Relaxed structures from a DFT study of the reaction H* → H(g) (desorption of a radical) at a surface P atom on H-covered InP(001)-2×2

They can include metastable forms and reference structures, such as a clean host or a free molecule. Learned potentials proposed many of the starting structures, and made any amorphous part.

A slab (H16In24P32), relaxed in r2SCAN+rVV10 with the first 28 atoms held:
72
Lattice="11.7716 0 0 0 11.7716 0 0 0 22.5" pbc="T T F"
H 0.703 0.703 6
H 6.588 0.703 6
H 2.24 2.24 6
H 8.126 2.24 6
H 5.183 5.183 6
H 11.069 5.183 6
H 0.703 6.588 6
H 6.588 6.588 6
H 2.24 8.126 6
H 8.126 8.126 6
H 5.183 11.069 6
H 11.069 11.069 6
P 1.472 1.472 6.929
P 7.357 1.472 6.929
P 4.414 4.414 6.929
P 10.3 4.414 6.929
P 1.472 7.357 6.929
P 7.357 7.357 6.929
P 4.414 10.3 6.929
P 10.3 10.3 6.929
In 2.943 0 8.4
In 8.829 0 8.4
In 0 2.943 8.4
In 5.886 2.943 8.4
In 2.943 5.886 8.4
In 8.829 5.886 8.4
In 0 8.829 8.4
In 5.886 8.829 8.4
P 4.467 1.45 9.88
P 10.234 1.565 9.876
P 7.451 4.347 9.863
P 1.45 4.467 9.867
P 10.353 7.336 9.88
P 4.348 7.451 9.876
P 1.565 10.233 9.863
P 7.336 10.353 9.867
In 0.037 0.024 11.135
In 5.923 5.91 11.135
In 3 3.012 11.214
In 8.885 8.898 11.214
In 5.932 0.027 11.487
In 8.887 3.02 11.536
In 0.046 5.912 11.487
In 3.001 8.905 11.536
P 1.505 1.502 12.539
P 7.391 7.388 12.539
P 4.476 4.474 12.583
P 10.362 10.36 12.583
P 7.402 1.514 13.064
P 10.36 4.471 13.097
P 1.516 7.4 13.064
P 4.475 10.357 13.097
In 2.914 0.303 14.276
In 0.121 2.727 14.276
In 5.69 3.052 14.287
In 3.241 5.876 14.288
In 8.8 6.189 14.276
In 6.006 8.613 14.276
In 11.576 8.938 14.287
In 9.127 11.762 14.288
P 2.272 3.709 15.441
P 8.158 9.595 15.441
P 6.653 5.214 15.459
P 0.767 11.1 15.459
P 10.979 0.893 15.82
P 3.831 2.146 15.805
P 5.093 6.779 15.82
P 9.716 8.031 15.805
H 1.931 4.031 16.777
H 6.99 4.893 16.796
H 7.816 9.917 16.777
H 1.104 10.779 16.796

A slab (H15In24P32, net moment 1 μB), relaxed in r2SCAN+rVV10 with the first 28 atoms held:
71
Lattice="11.7716 0 0 0 11.7716 0 0 0 22.5" pbc="T T F"
H 0.703 0.703 6
H 6.588 0.703 6
H 2.24 2.24 6
H 8.126 2.24 6
H 5.183 5.183 6
H 11.069 5.183 6
H 0.703 6.588 6
H 6.588 6.588 6
H 2.24 8.126 6
H 8.126 8.126 6
H 5.183 11.069 6
H 11.069 11.069 6
P 1.472 1.472 6.929
P 7.357 1.472 6.929
P 4.414 4.414 6.929
P 10.3 4.414 6.929
P 1.472 7.357 6.929
P 7.357 7.357 6.929
P 4.414 10.3 6.929
P 10.3 10.3 6.929
In 2.943 0 8.4
In 8.829 0 8.4
In 0 2.943 8.4
In 5.886 2.943 8.4
In 2.943 5.886 8.4
In 8.829 5.886 8.4
In 0 8.829 8.4
In 5.886 8.829 8.4
P 4.468 1.448 9.875
P 10.231 1.568 9.877
P 7.447 4.351 9.867
P 1.447 4.469 9.864
P 10.355 7.336 9.875
P 4.353 7.447 9.879
P 1.567 10.23 9.864
P 7.334 10.356 9.865
In 0.036 0.025 11.13
In 2.998 3.01 11.204
In 5.923 5.912 11.154
In 8.889 8.901 11.204
In 5.934 0.034 11.487
In 8.883 3.024 11.543
In 0.038 5.91 11.487
In 3.006 8.901 11.536
P 1.504 1.503 12.534
P 7.411 7.391 12.538
P 4.474 4.457 12.582
P 10.362 10.362 12.579
P 7.395 1.519 13.071
P 10.355 4.478 13.104
P 1.512 7.399 13.062
P 4.475 10.361 13.095
In 9.132 0.003 14.28
In 2.911 0.306 14.272
In 0.109 2.722 14.266
In 5.695 3.065 14.321
In 3.193 5.827 14.277
In 8.787 6.183 14.311
In 6.058 8.66 14.264
In 11.573 8.94 14.284
P 2.256 3.683 15.455
P 6.674 5.193 15.474
P 8.184 9.61 15.456
P 0.767 11.101 15.454
P 5.167 6.705 15.683
P 10.98 0.894 15.819
P 3.824 2.133 15.812
P 9.729 8.038 15.814
H 1.917 4.02 16.786
H 7.826 9.928 16.787
H 1.105 10.781 16.791
